Relaxed structures: amorphous SiO2/HfO2 with an oxide layer of 75% Be and 25% Mo

Each slab has the added oxide between SiO2 below and HfO2 above. Learned potentials melted, quenched and relaxed it. DFT then relaxed only its middle, for up to 12 steps.

A slab (Be6Hf24Mo2O108Si24), relaxed in r2SCAN:
164
Lattice="10.5 0 0 0 10.5 0 0 0 28" pbc="T T F"
O 4.816 9.271 5.055
O 5.303 1.534 5.181
O 2.946 6.941 5.278
O 7.318 10.379 5.266
O 1.127 8.597 5.369
O 5.71 4.229 5.482
Si 5.718 0.02 5.628
O 1.994 0.681 5.698
O 0.053 6.23 5.845
O 5.503 6.865 5.763
Si 4.252 7.87 5.771
O 3.381 3.003 6.029
O 7.854 5.862 5.981
Si 1.434 7.113 5.964
O 9.991 10.393 5.972
O 0.699 2.908 6.138
Si 5.011 2.874 6.063
Si 1.025 9.971 6.197
Si 8.499 0.38 6.278
O 8.59 2.023 6.256
Si 6.28 5.552 6.269
Si 2.096 2.129 6.454
Si 9.253 5.872 6.813
Si 9.8 2.844 6.986
O 3.852 8.416 7.237
O 5.594 0.103 7.252
O 9.397 4.352 7.352
O 5.571 2.79 7.608
O 1.685 7.072 7.583
O 1.512 9.627 7.727
O 8.112 10.235 7.721
O 6.005 5.307 7.87
O 2.183 1.842 8.059
O 9.069 6.907 8.076
Si 2.499 8.381 8.119
O 10.091 1.973 8.322
Si 6.66 10.375 8.434
Si 5.738 3.947 8.746
O 6.436 8.883 8.934
Si 0.97 1.786 9.147
O 4.829 6.842 9.263
O 6.316 0.877 9.645
O 7.001 3.37 9.638
O 4.42 4.111 9.676
Si 9.027 7.318 9.685
O 2.742 8.349 9.719
Si 6.108 7.659 9.842
O 9.257 8.935 9.915
O 0.627 0.431 10.088
O 1.313 3 10.116
O 7.495 6.934 10.159
O 8.649 1.142 10.379
Si 3.824 7.39 10.435
Si 7.219 1.96 10.488
Si 9.584 10.363 10.632
O 10.011 6.521 10.711
Si 4.109 4.692 11.169
O 3.246 6.11 11.187
O 5.153 8.135 11.157
Be 1.074 0.281 11.724
Si 1.551 3.233 11.707
O 5.577 5.047 11.742
O 3.097 3.705 11.94
O 6.95 2.26 12.025
O 8.372 5.022 12.013
O 0.472 4.382 12.062
Si 9.898 5.587 12.08
O 10.006 10.222 12.178
O 1.336 1.779 12.362
O 2.11 9.972 12.41
Si 6.905 5.367 12.637
O 6.66 9.926 12.583
O 6.877 6.985 12.894
Mo 5.95 8.551 13.293
Be 3.235 9.779 13.353
Be 1.877 0.766 13.53
O 10.161 6.366 13.486
O 4.182 8.577 13.483
Be 9.726 10.458 13.829
Hf 7.104 2.56 14.019
O 6.782 4.566 13.988
O 8.941 1.386 14.068
O 3.244 0.521 14.25
O 5.174 2.528 14.324
O 0.654 0.457 14.557
O 1 3.021 14.581
Si 0.395 6.555 14.945
O 1.02 8.043 15.032
O 6.404 8.678 14.997
O 8.743 3.551 15.126
O 9.246 9.456 15.055
Mo 10.144 2.284 15.259
O 1.492 5.46 15.344
Be 3.081 0.865 15.667
O 6.821 1.927 16.132
Hf 5.021 3.169 16.144
O 9.794 6.385 16.202
Hf 0.579 9.535 16.224
O 3.083 2.327 16.337
Hf 7.957 8.672 16.387
O 3.866 4.91 16.508
O 6.435 4.536 16.668
O 10.382 1.116 16.776
O 7.29 6.85 16.846
O 2.785 10.333 16.793
O 10.397 3.65 16.864
Hf 8.395 4.852 16.874
Hf 1.915 4.387 16.962
Hf 5.323 6.196 17.232
O 6.863 9.964 17.424
O 9.629 8.736 17.548
O 4.698 8.184 17.612
O 1.523 8.139 17.703
Be 5.534 9.455 17.9
Hf 6.98 1.535 18.09
O 5.051 2.377 18.083
O 8.294 3.115 18.133
Hf 3.162 1.555 18.295
Hf 10.384 6.968 18.331
Hf 10.096 2.225 18.47
O 1.662 2.855 18.49
O 1.391 5.602 18.475
Hf 3.05 8.983 18.515
O 8.907 5.651 18.674
O 8.712 0.721 18.845
O 4.705 10.439 18.772
O 1.769 0.122 18.925
O 5.085 5.57 18.913
O 3.327 1.669 20.442
O 6.823 1.665 20.444
O 10.327 1.664 20.449
O 3.329 6.919 20.45
O 6.825 6.915 20.453
O 10.324 6.915 20.453
O 3.322 4.392 20.645
O 6.823 4.391 20.644
O 10.328 4.388 20.644
O 3.323 9.643 20.648
O 6.825 9.638 20.643
O 10.324 9.639 20.64
Hf 1.573 0.255 20.929
Hf 5.076 0.253 20.931
Hf 8.574 0.254 20.93
Hf 1.574 5.503 20.937
Hf 5.073 5.505 20.938
Hf 8.576 5.505 20.935
Hf 3.324 2.916 22.03
Hf 6.822 2.917 22.028
Hf 10.325 2.918 22.031
Hf 3.324 8.169 22.034
Hf 6.825 8.167 22.035
Hf 10.325 8.171 22.032
O 1.582 1.623 22.403
O 5.076 1.623 22.402
O 8.567 1.626 22.4
O 1.581 6.875 22.407
O 5.075 6.872 22.412
O 8.576 6.875 22.408
O 1.573 4.063 22.463
O 5.07 4.063 22.458
O 8.576 4.065 22.455
O 1.57 9.316 22.457
O 5.076 9.312 22.456
O 8.575 9.316 22.456

A slab (Be6Hf24Mo2O108Si24), relaxed in r2SCAN:
164
Lattice="10.5 0 0 0 10.5 0 0 0 28" pbc="T T F"
O 3.835 1.949 5.026
O 5.42 7.312 5.025
O 4.566 9.791 5.108
O 7.179 9.641 5.186
O 4.214 4.76 5.273
O 2.009 0.063 5.46
O 0.617 8.298 5.517
O 9.753 10.49 5.518
O 2.869 7.014 5.564
Si 5.799 8.831 5.591
Si 3.579 0.453 5.669
O 0.619 5.64 5.652
Si 4.319 6.324 5.768
O 7.817 1.751 5.875
Si 3.627 3.347 5.872
Si 8.202 0.136 5.998
O 2.006 3.444 6.05
Si 0.658 9.84 6.014
Si 1.352 7.005 6.112
O 9.778 3.491 6.16
Si 0.667 4.243 6.482
Si 8.435 2.931 6.86
O 3.978 0.544 7.247
O 5.976 8.555 7.184
O 4.425 3.103 7.268
O 7.401 4.099 7.383
O 4.625 6.351 7.371
O 0.725 9.852 7.623
O 8.092 10.269 7.593
O 1.272 7.04 7.746
O 9.316 6.09 8.015
Si 4.677 1.736 8.106
O 0.771 4.534 8.081
O 8.822 2.155 8.227
Si 5.634 7.336 8.197
O 6.238 1.427 8.43
Si 7.968 5.261 8.403
Si 7.788 0.97 8.641
Si 0.345 5.992 8.607
O 6.863 6.361 8.647
Si 1.182 9.617 9.156
O 4.97 8.029 9.476
O 2.374 8.546 9.484
O 3.964 1.805 9.561
O 1.69 0.517 9.8
O 8.204 4.795 9.934
O 10.341 9.113 9.876
O 7.953 0.577 10.176
O 0.509 5.998 10.216
Si 3.713 8.465 10.403
Si 3.076 0.893 10.557
O 8.465 7.557 10.67
Si 8.001 6.024 11.011
O 3.855 10.001 10.968
Si 9.612 8.596 11.207
O 6.45 6.131 11.365
O 3.705 7.327 11.573
Si 7.964 0.474 11.801
Si 0.135 6.122 11.811
O 2.77 1.767 11.878
O 9.115 5.569 12.12
O 0.144 7.714 12.122
O 9.074 9.812 12.097
Hf 4.889 5.973 12.441
O 6.581 10.494 12.434
O 8.407 1.906 12.458
O 1.068 5.317 12.838
O 4.067 4.256 12.865
Be 5.656 0.613 13.407
Si 2.181 1.769 13.395
O 6.598 4.648 13.515
O 0.946 2.803 13.567
O 5.77 2.167 13.675
O 1.868 0.283 13.857
Hf 7.885 3.095 13.896
Si 4.599 3.256 14.038
Si 0.76 4.32 14.1
O 5.004 6.999 14.196
O 4.613 10.078 14.195
O 3.33 2.327 14.425
Be 2.973 10.003 14.426
O 9.669 4.375 14.559
Be 6.31 4.966 14.966
Mo 4.944 8.478 15.192
O 1.695 4.788 15.332
O 5.009 4.165 15.394
O 2.958 8.838 15.422
O 7.759 2.04 15.502
O 6.662 8.7 15.536
Be 9.085 5.317 15.67
O 7.547 5.133 15.793
O 9.565 6.075 16.946
O 4.561 7.892 16.88
Be 4.852 3.942 16.983
O 3.513 3.031 17.229
Hf 2.228 4.871 17.235
O 8.868 10.406 17.212
O 3.665 0.223 17.303
O 1.295 0.029 17.441
O 6.332 0.027 17.388
Hf 7.711 1.663 17.447
O 1.152 3.005 17.422
O 1.683 6.899 17.394
O 8.832 3.401 17.474
Hf 2.52 8.754 17.524
Hf 7.544 8.869 17.516
O 6.167 3.437 17.692
O 4.163 5.378 17.74
O 6.845 6.915 17.653
Hf 7.717 5.056 17.865
Mo 2.546 1.615 17.959
Hf 10.463 6.767 18.699
O 9.185 8.412 18.673
Hf 5.178 6.888 18.771
Hf 10.243 10.295 18.774
Hf 10.238 3.313 18.897
Hf 5.04 10.446 18.908
O 3.865 8.644 19.044
O 9.165 1.54 19.062
O 1.254 5.007 19.122
O 1.139 8.634 19.218
O 1.171 1.586 19.343
Be 5.851 3.255 19.299
O 9.188 5.172 19.288
O 6.408 8.781 19.259
O 3.635 1.55 19.362
O 6.366 1.694 19.354
O 6.306 5.113 19.408
O 0.036 3.359 20.96
O 5.282 3.374 20.959
O 0.04 6.862 20.961
O 5.285 6.864 20.959
O 0.033 10.367 20.955
O 5.284 10.362 20.952
O 7.815 6.862 21.148
O 2.561 10.367 21.147
O 2.561 3.369 21.158
O 7.81 3.368 21.154
O 2.563 6.866 21.155
O 7.807 10.364 21.158
Hf 1.445 1.616 21.441
Hf 6.698 1.616 21.44
Hf 1.448 5.117 21.446
Hf 6.694 5.117 21.444
Hf 1.448 8.617 21.438
Hf 6.697 8.611 21.44
Hf 4.031 3.368 22.545
Hf 9.282 3.363 22.542
Hf 4.033 6.867 22.544
Hf 9.281 6.862 22.542
Hf 4.031 10.366 22.535
Hf 9.284 10.363 22.54
O 0.075 1.611 22.914
O 5.324 1.618 22.907
O 0.074 5.112 22.916
O 5.325 5.119 22.919
O 0.075 8.618 22.908
O 5.325 8.617 22.911
O 2.884 1.615 22.966
O 8.135 1.617 22.968
O 2.884 5.12 22.976
O 8.133 5.117 22.97
O 2.884 8.62 22.965
O 8.135 8.609 22.968

A slab (Be6Hf24Mo2O108Si24), relaxed in r2SCAN:
164
Lattice="10.5 0 0 0 10.5 0 0 0 28" pbc="T T F"
O 3.696 0.195 5.027
O 1.957 2.213 5.064
O 0.95 10.071 5.113
O 6.264 9.827 5.227
O 7.103 7.134 5.4
O 8.821 9.131 5.41
Si 2.177 0.62 5.487
O 6.562 4.452 5.495
O 9.173 5.46 5.49
O 1.336 4.87 5.581
O 0.394 7.495 5.741
O 3.919 3.954 5.839
Si 5.102 0.3 5.883
Si 2.313 3.588 5.931
Si 7.601 5.665 5.937
Si 7.304 8.705 5.855
Si 10.387 9.056 5.897
O 5.554 1.892 6.003
Si 0.138 5.901 6.091
Si 5.445 3.518 6.297
O 2.238 0.575 7.095
O 10.259 9.547 7.44
O 4.855 10.169 7.367
O 2.057 3.175 7.478
O 6.982 8.707 7.468
O 7.612 5.646 7.559
O 0.058 5.784 7.706
O 5.776 3.847 7.887
Si 1.889 1.726 8.163
Si 5.565 8.991 8.233
O 4.657 7.613 8.272
O 0.335 1.472 8.559
Si 6.919 4.729 8.691
O 2.079 7.042 8.681
Si 10.296 10.442 8.769
Si 0.821 6.072 9.087
O 3.028 1.497 9.248
Si 3.547 7.076 9.34
O 7.979 3.776 9.419
O 8.861 0.126 9.518
O 1.415 4.681 9.73
O 6.317 5.815 9.728
O 5.779 9.496 9.739
O 3.771 5.614 10.031
O 0.832 9.843 9.959
O 10.422 6.796 10.22
Si 2.688 4.628 10.73
O 3.537 8.027 10.67
Si 3.285 1.671 10.815
O 3.447 3.254 11.048
Si 8.329 3.702 11.017
Si 8.661 0.603 11.077
O 4.68 0.958 11.189
Si 5.722 10.224 11.183
O 8.692 2.192 11.287
Si 6.755 5.926 11.274
O 9.564 4.666 11.381
O 8.065 6.844 11.415
O 1.939 1.165 11.55
Si 0.966 10.341 11.541
O 7.232 0.069 11.579
Si 9.613 6.293 11.558
O 7.026 4.397 11.744
O 9.91 0.069 11.955
O 5.511 6.625 12.104
Si 4.306 7.861 12.063
O 2.16 5.073 12.216
O 5.177 9.182 12.309
O 1.652 9.47 12.738
O 10.214 6.72 12.947
O 6.835 2.175 13.325
O 3.562 7.334 13.363
O 0.162 3.424 13.661
Mo 1.597 4.265 13.816
O 2.809 3.062 14.332
O 7.12 5.608 14.345
Hf 5.424 6.388 14.293
Be 10.131 7.278 14.358
Si 1.52 9.574 14.402
O 0.951 8.054 14.796
O 0.628 0.263 14.873
Mo 7.008 1.656 14.909
O 4.037 5.211 14.946
O 5.736 0.246 15.019
O 8.466 0.652 15.005
Be 4.132 3.643 14.967
O 1.387 5.517 15.079
O 2.954 9.319 15.23
Hf 2.726 7.162 15.344
O 8.97 7.211 15.37
Be 7.911 6.109 15.507
O 5.24 2.865 15.628
O 4.87 7.709 15.648
Be 9.898 0.338 15.821
O 7.866 3.072 15.822
Hf 4.878 9.653 16.346
O 9.723 9.576 16.839
O 7.293 6.213 16.961
O 3.765 1.005 17.102
O 10.032 1.411 17.137
O 6.787 9.079 17.155
O 2.668 7.109 17.334
Hf 8.582 8.005 17.275
O 6.711 1.235 17.399
Hf 5.145 2.597 17.619
Hf 8.464 2.58 17.638
O 10.468 7.164 17.664
O 4.534 4.501 17.988
Be 1.381 7.862 18.155
O 9.905 3.762 18.386
O 6.885 3.654 18.465
O 1.52 9.46 18.537
O 4.756 9.593 18.52
Hf 10.18 0.026 18.632
Be 0.878 3.074 18.687
O 1.689 4.388 18.733
Hf 6.578 5.575 18.721
Hf 3.145 0.267 18.843
Hf 3.226 5.747 18.811
Hf 6.809 10.301 18.849
Hf 10.375 5.642 18.925
O 8.547 9.253 19.061
O 1.354 1.642 19.224
O 8.464 1.306 19.309
O 8.428 6.452 19.258
O 4.799 1.604 19.394
O 4.984 6.683 19.355
O 1.509 6.864 19.457
O 3.196 0.277 20.987
O 6.701 0.278 20.987
O 10.2 0.277 20.988
O 3.204 5.528 20.987
O 6.705 5.527 20.984
O 10.201 5.526 20.986
O 3.205 2.805 21.187
O 6.707 2.806 21.184
O 10.204 2.805 21.186
O 3.204 8.056 21.182
O 6.702 8.055 21.179
O 10.204 8.055 21.182
Hf 1.453 1.693 21.473
Hf 4.956 1.695 21.472
Hf 8.454 1.693 21.474
Hf 1.454 6.944 21.469
Hf 4.953 6.944 21.467
Hf 8.453 6.943 21.466
Hf 3.205 4.279 22.574
Hf 6.707 4.282 22.572
Hf 10.204 4.279 22.574
Hf 3.202 9.531 22.572
Hf 6.702 9.528 22.571
Hf 10.202 9.53 22.572
O 1.451 0.325 22.946
O 4.95 0.326 22.944
O 8.452 0.326 22.948
O 1.455 5.574 22.942
O 4.956 5.576 22.941
O 8.454 5.579 22.945
O 1.453 3.133 23.001
O 4.957 3.135 22.998
O 8.455 3.136 22.998
O 1.453 8.384 22.994
O 4.953 8.384 22.995
O 8.451 8.385 22.991

A slab (Be6Hf24Mo2O108Si24), relaxed in r2SCAN:
164
Lattice="10.5 0 0 0 10.5 0 0 0 28" pbc="T T F"
O 8.274 3.358 5.069
O 6.327 1.685 5.151
O 5.627 4.313 5.385
O 10.084 5.055 5.479
O 4.597 10.316 5.511
O 1.891 0.118 5.61
Si 6.782 3.162 5.641
O 0.167 2.249 5.784
Si 9.652 3.538 5.925
O 1.067 7.062 5.931
O 9.786 10.264 5.91
O 9.02 7.674 5.951
O 7.184 9.766 6.013
Si 5.993 0.391 6.079
O 3.303 5.57 6.226
O 3.271 8.268 6.15
Si 3.222 9.884 6.231
Si 0.534 0.724 6.313
Si 10.114 6.482 6.289
Si 8.67 9.215 6.441
Si 2.508 6.942 6.643
Si 4.653 4.762 6.65
O 6.888 3.154 7.269
O 4.352 3.371 7.487
O 9.363 3.619 7.509
O 5.704 0.952 7.602
O 5.41 5.811 7.616
O 3.261 10.345 7.783
O 0.81 0.624 7.943
O 9.987 6.098 7.881
Si 5.638 2.513 8.076
O 8.748 9.251 8.063
O 2.224 7.022 8.235
Si 9.175 4.836 8.547
O 6.569 7.898 8.561
Si 2.168 0.381 8.832
O 7.698 5.417 8.811
Si 6.348 6.304 8.816
Si 7.668 8.895 9.242
O 2.662 1.916 9.296
O 6.106 2.369 9.616
O 3.11 4.696 9.578
Si 2.524 6.262 9.647
O 6.717 10.166 9.714
O 9.721 4.398 9.985
O 1.776 10.069 10.16
Si 2.778 3.209 10.278
O 5.787 6.103 10.346
Si 6.754 1.108 10.443
O 3.534 7.289 10.426
O 8.418 8.152 10.433
O 1.16 6.118 10.503
O 8.312 1.143 10.919
Si 0.403 4.772 10.991
O 1.396 3.508 11.065
O 3.871 2.762 11.399
Si 4.791 6.865 11.351
O 3.818 10.49 11.618
Si 2.212 10.233 11.727
Be 8.875 8.35 11.832
O 5.972 1.258 11.87
O 9.952 9.913 12.052
Si 4.392 1.412 12.156
Si 8.615 0.325 12.285
O 5.534 7.927 12.322
O 4.056 5.824 12.426
O 10.321 5.037 12.471
O 1.768 8.855 12.504
O 1.692 0.97 12.62
O 7.689 9.41 12.591
O 9.841 7.619 12.916
Si 0.276 8.945 13.154
Si 6.387 8.796 13.437
O 8.518 1.318 13.472
O 3.98 1.608 13.752
Be 2.3 1.578 13.868
O 5.59 10.028 14.044
Mo 10.083 5.621 14.208
Mo 4.213 5.741 14.258
O 5.848 5.305 14.547
O 8.398 5.479 14.6
O 6.941 7.863 14.641
O 0.28 9.567 14.605
O 3.221 4.441 14.849
Be 8.364 1.484 14.906
O 0.191 4.204 14.979
O 1.819 2.096 15.225
O 3.998 7.233 15.19
O 0.278 6.876 15.293
Hf 5.169 0.925 15.402
O 6.993 1.785 15.608
Be 10.012 10.235 15.69
O 9.587 1.233 15.791
Be 2.892 3.142 15.88
Hf 7.119 6.422 16.022
O 4.154 2.38 16.412
Hf 0.407 2.58 16.641
O 5.007 9.925 16.777
O 6.373 4.614 16.927
O 9.608 9.316 16.879
O 2.252 6.583 17.041
O 2.023 3.776 17.093
O 9.242 3.775 17.091
O 2.131 9.094 17.115
Hf 0.501 7.769 17.162
O 8.66 6.531 17.306
Hf 3.834 7.825 17.337
Hf 7.412 2.834 17.355
O 5.775 7.039 17.435
O 0.672 1.108 18.021
Be 4.302 2.405 18.035
O 5.865 1.877 18.198
O 8.447 1.527 18.396
Hf 2.142 5.155 18.544
Hf 9.328 5.106 18.638
Hf 9.172 10.287 18.621
O 3.658 1.137 18.743
Hf 5.538 5.292 18.661
O 0.409 6.413 18.654
Hf 2.112 10.419 18.653
Hf 5.517 10.467 18.662
O 4.082 3.848 18.915
O 3.839 6.391 18.866
O 7.352 9.458 19.043
O 7.429 4.198 19.135
O 0.416 9.139 19.143
O 3.959 9.081 19.081
O 0.443 3.941 19.156
O 2.174 5.107 20.77
O 5.675 5.111 20.771
O 9.166 5.112 20.772
O 2.174 10.356 20.765
O 5.675 10.36 20.767
O 9.165 10.36 20.766
O 2.177 2.581 20.961
O 5.679 2.583 20.966
O 9.177 2.584 20.964
O 2.176 7.83 20.963
O 5.677 7.832 20.967
O 9.175 7.833 20.964
Hf 0.427 8.944 21.248
Hf 3.928 8.945 21.249
Hf 0.427 3.696 21.252
Hf 3.927 3.696 21.252
Hf 7.426 3.701 21.255
Hf 7.426 8.95 21.252
Hf 2.177 1.109 22.348
Hf 5.678 1.11 22.352
Hf 9.176 1.111 22.351
Hf 2.177 6.359 22.353
Hf 5.678 6.361 22.356
Hf 9.175 6.362 22.355
O 0.425 5.066 22.723
O 3.927 5.065 22.726
O 7.424 5.067 22.734
O 0.424 10.315 22.718
O 3.926 10.315 22.721
O 7.425 10.316 22.728
O 0.428 2.256 22.777
O 3.926 2.256 22.778
O 7.428 2.258 22.779
O 0.427 7.507 22.778
O 3.926 7.507 22.78
O 7.428 7.509 22.781

A slab (Be6Hf24Mo2O108Si24), relaxed in r2SCAN:
164
Lattice="10.5 0 0 0 10.5 0 0 0 29" pbc="T T F"
O 10.432 10.447 5.304
O 2.629 0.649 5.405
O 0.204 5.222 5.403
O 7.85 9.579 5.428
O 2.8 4.302 5.522
O 0.784 2.546 5.583
O 5.471 4.987 5.634
O 8.093 5.905 5.593
O 6.049 7.687 5.787
O 9.876 7.841 5.756
O 5.212 10.276 5.801
Si 1.084 0.961 5.886
Si 1.238 4.073 5.984
Si 9.383 9.387 5.998
O 4.524 2.376 6.118
Si 6.55 6.152 6.101
Si 9.622 6.257 6.103
Si 4.257 4.004 6.217
Si 6.425 9.243 6.185
Si 4.026 0.804 6.274
O 1.032 0.646 7.474
O 1.184 4.244 7.596
O 9.28 9.691 7.603
O 6.723 6.075 7.695
O 9.85 6.064 7.722
O 3.598 0.367 7.807
O 4.113 4.438 7.775
O 6.734 9.429 7.788
Si 2.177 0.593 8.596
O 7.815 1.216 8.642
Si 0.467 5.274 8.616
Si 8.024 10.09 8.551
O 5.628 2.714 8.921
Si 4.622 3.974 9.205
Si 6.429 6.278 9.259
O 1.415 6.427 9.332
O 1.959 1.89 9.546
O 5.524 7.607 9.453
Si 6.951 2.142 9.618
O 1.871 9.856 9.563
O 0.475 4.164 9.87
O 5.534 5.083 9.86
O 3.296 3.928 10.108
O 8.085 9.57 10.077
Si 1.811 3.295 10.311
O 7.71 3.395 10.35
O 7.687 6.321 10.289
Si 1.87 6.99 10.803
O 3.384 7.595 10.882
Si 4.979 7.873 10.969
O 6.781 1.329 11.051
Si 1.316 9.764 11.087
O 0.883 8.193 11.239
O 10.47 0.158 11.331
O 5.739 9.289 11.39
Si 7.381 9.421 11.541
Si 7.58 2.611 11.807
Si 7.312 6.574 11.888
O 1.776 3.232 11.954
O 1.677 5.855 11.963
O 5.669 6.776 11.964
O 2.432 10.152 12.142
O 9.11 2.257 12.179
O 7.956 8.032 12.175
Si 9.632 0.792 12.543
O 8.209 10.363 12.741
Si 1.82 4.554 12.881
O 6.711 3.084 13.024
O 7.723 5.483 12.957
Be 2.502 9.296 13.348
Be 6.781 4.468 13.554
O 10.389 0.906 13.941
O 3.053 4.845 13.934
O 3.576 8.307 13.851
O 0.615 4.264 13.966
Be 7.686 9.768 14.242
O 6.312 9.322 14.286
Be 4.896 9.002 14.395
O 1.415 9.295 14.498
O 5.659 4.74 14.662
O 9.659 6.142 15.257
O 8.762 3.412 15.445
Mo 4.17 5.326 15.354
Mo 10.136 4.542 15.478
O 8.659 9.893 15.482
Hf 0.126 10.373 15.578
O 3.638 1.979 15.708
O 4.697 6.943 15.707
O 4.122 9.758 15.65
Hf 2.641 8.217 15.77
Si 4.339 0.673 16.317
O 2.376 6.337 16.355
O 0.96 4.083 16.849
O 3.955 4.307 16.858
O 0.877 8.838 16.869
O 5.835 0.774 16.993
O 0.885 1.28 16.967
Hf 2.555 2.676 17.324
O 6.656 4.815 17.334
O 8.691 1.231 17.384
O 9.162 4.885 17.367
O 8.962 8.095 17.365
Hf 7.978 3.118 17.522
O 6.477 8.173 17.513
Hf 7.819 9.811 17.455
O 3.383 0.673 17.729
Hf 7.864 6.485 17.838
O 3.202 8.341 17.834
Be 2.718 6.655 17.953
Hf 0.07 8.247 18.643
Be 2.929 9.793 18.585
O 4.078 6.193 18.696
Hf 10.369 1.229 18.753
Hf 5.253 4.514 18.798
Hf 0.116 4.732 18.802
Hf 5.025 7.992 18.848
O 6.537 2.753 18.866
O 3.986 2.871 18.882
O 9.418 9.922 18.909
Hf 5.169 1.129 19.002
O 9.372 3.032 19.002
O 1.451 6.434 18.969
O 1.404 2.868 19.157
O 9.4 6.453 19.223
O 1.477 9.923 19.27
O 6.807 10.249 19.271
O 6.645 6.363 19.397
O 4.269 9.825 19.481
O 5.546 8.089 20.818
O 0.214 1.137 20.906
O 0.323 4.689 20.872
O 5.453 4.713 20.869
O 0.262 8.126 20.92
O 5.568 1.217 21.039
O 2.833 4.721 21.041
O 2.756 8.183 20.982
O 2.773 1.065 21.128
Hf 1.933 2.929 21.269
O 8.028 4.421 21.331
Hf 1.726 6.383 21.288
Hf 6.76 9.878 21.275
Hf 1.645 9.879 21.352
Hf 6.969 6.248 21.459
O 8.004 8.273 21.502
O 8.079 0.789 21.927
Hf 6.88 2.726 22.417
Hf 4.243 8.156 22.396
Hf 9.607 4.607 22.515
Hf 4.295 0.97 22.649
Hf 9.84 1.27 22.648
Hf 4.363 4.857 22.55
Hf 9.665 7.949 22.553
O 3.519 2.934 22.72
O 0.604 2.933 22.795
O 5.592 6.686 22.833
O 5.538 9.693 22.845
O 0.413 6.359 22.857
O 3.1 6.474 22.886
O 8.473 6.299 22.976
O 0.011 9.844 23.001
O 2.989 9.816 22.958
O 6.051 4.212 23.337
O 8.691 2.879 23.357
O 5.821 1.66 23.657

A slab (Be6Hf24Mo2O108Si24), relaxed in r2SCAN:
164
Lattice="10.5 0 0 0 10.5 0 0 0 28" pbc="T T F"
O 8.019 7.15 5.022
O 6.321 9.27 5.127
O 5.318 6.712 5.274
O 4.869 4.063 5.415
O 8.17 0.663 5.477
O 5.598 1.404 5.649
Si 6.573 7.713 5.6
O 0.346 6.641 5.669
O 3.066 2.214 5.827
Si 6.651 0.181 5.914
O 2.818 5.676 5.92
Si 4.449 5.534 6.014
O 0.367 1.914 6.065
Si 4.62 2.615 6.147
Si 9.285 6.987 6.06
O 8.524 3.012 6.246
Si 9.27 1.555 6.342
O 1.88 10.378 6.392
Si 1.857 1.486 6.624
Si 1.638 6.504 6.671
O 9.398 8.479 6.713
O 8.886 5.684 6.943
O 2.342 7.92 6.991
O 6.735 7.722 7.22
Si 8.494 4.187 7.359
O 6.513 10.289 7.512
O 4.791 5.529 7.61
Si 1.972 9.331 7.626
O 9.37 0.597 7.665
O 4.869 2.918 7.748
Si 9.541 9.507 7.969
O 7.057 4.287 8.059
O 1.124 5.967 8.137
O 2.27 1.735 8.212
Si 6.81 8.898 8.33
O 9.59 3.572 8.387
Si 5.484 4.293 8.404
O 0.569 9.319 8.462
O 3.149 9.835 8.618
O 8.349 9.013 8.934
Si 2.793 0.748 9.413
O 5.962 8.91 9.672
Si 1.1 6.066 9.791
Si 9.871 3.544 9.987
O 5.119 4.116 9.97
O 3.877 1.68 10.194
O 10.403 5.053 10.315
O 0.727 7.621 10.281
O 0.406 2.405 10.4
O 2.497 5.724 10.459
O 1.706 0.07 10.563
O 8.425 3.116 10.714
O 7.376 0.58 10.797
Si 4.592 2.932 10.954
Si 6.447 9.717 11.011
Si 1.601 8.731 11.095
Be 0.726 1.263 11.262
O 3.058 8.176 11.361
Si 7.555 2.026 11.522
Be 3.196 6.613 11.498
O 5.007 10.251 11.552
O 5.988 2.549 11.821
O 7.136 8.721 12.04
O 3.623 3.384 12.15
O 0.801 9.059 12.466
O 0.348 1.078 12.769
O 3.794 5.975 12.764
Si 4.402 10.141 13.021
O 2.858 0.047 13.093
O 8.034 1.966 13.094
Si 3.648 4.519 13.337
Be 6.529 8.322 13.318
Si 1.264 10.325 13.366
O 5.034 8.735 13.693
Be 9.432 1.41 13.801
O 5.248 0.662 13.965
O 8.991 10.31 14.213
Hf 6.128 2.395 14.277
O 4.97 4.101 14.298
O 2.334 4.22 14.279
O 7.168 8.109 14.718
O 1.016 10.212 14.921
O 9.938 2.189 15.174
O 9.921 7.846 15.186
Mo 8.691 9.027 15.377
O 3.638 9.526 15.603
O 7.465 2.736 15.728
Mo 5.302 9.216 15.666
Si 2.106 3.845 15.835
O 5.04 2.281 16.039
Be 4.813 4.017 16
O 6.875 10.297 15.952
O 2.092 2.211 16.126
Hf 0.48 0.856 16.383
Hf 9.182 3.469 16.648
O 0.804 4.559 16.569
O 3.406 4.295 16.692
O 5.434 7.825 16.772
O 5.711 4.923 16.94
O 9.295 10.188 16.868
O 8.608 5.367 16.953
O 8.412 7.905 17.197
O 1.454 7.621 17.268
O 4.994 10.438 17.342
Hf 6.625 1.446 17.35
O 1.842 0.029 17.544
Hf 10.25 6.803 17.52
Hf 6.913 6.398 17.619
Hf 3.463 1.378 17.667
O 0.119 2.592 18.005
O 8.258 2.366 18.106
O 5.311 2.38 18.487
Be 9.523 1.796 18.811
Hf 1.511 4.207 18.821
Hf 4.787 4.278 18.777
Hf 1.775 8.919 18.786
Hf 8.537 9.319 18.819
O 2.908 2.788 18.904
Hf 5.067 9.125 18.946
O 3.493 8.019 18.975
O 6.788 8.03 19.019
O 10.246 8.206 19.023
O 6.911 0.16 19.074
O 10.49 5.515 19.095
O 3.45 0.116 19.325
O 9.917 0.401 19.283
O 3.128 5.346 19.257
O 6.472 5.402 19.262
O 1.488 4.229 20.923
O 4.983 4.231 20.925
O 8.492 4.233 20.925
O 1.483 9.48 20.918
O 4.993 9.482 20.919
O 8.487 9.483 20.918
O 1.492 1.509 21.106
O 4.986 1.51 21.111
O 8.489 1.509 21.111
O 1.489 6.755 21.116
O 4.988 6.757 21.113
O 8.486 6.758 21.114
Hf 3.238 0.391 21.397
Hf 6.737 0.392 21.399
Hf 10.239 0.39 21.398
Hf 3.238 5.638 21.408
Hf 6.737 5.641 21.405
Hf 10.237 5.639 21.408
Hf 1.49 2.973 22.504
Hf 4.987 2.974 22.506
Hf 8.491 2.974 22.504
Hf 1.488 8.225 22.503
Hf 4.989 8.226 22.502
Hf 8.488 8.229 22.503
O 3.237 1.821 22.931
O 6.737 1.827 22.927
O 10.241 1.824 22.925
O 3.233 4.265 22.882
O 6.738 4.268 22.876
O 10.242 4.267 22.882
O 3.24 7.075 22.934
O 6.736 7.078 22.931
O 10.236 7.077 22.931
O 3.235 9.515 22.865
O 6.74 9.521 22.874
O 10.237 9.519 22.873
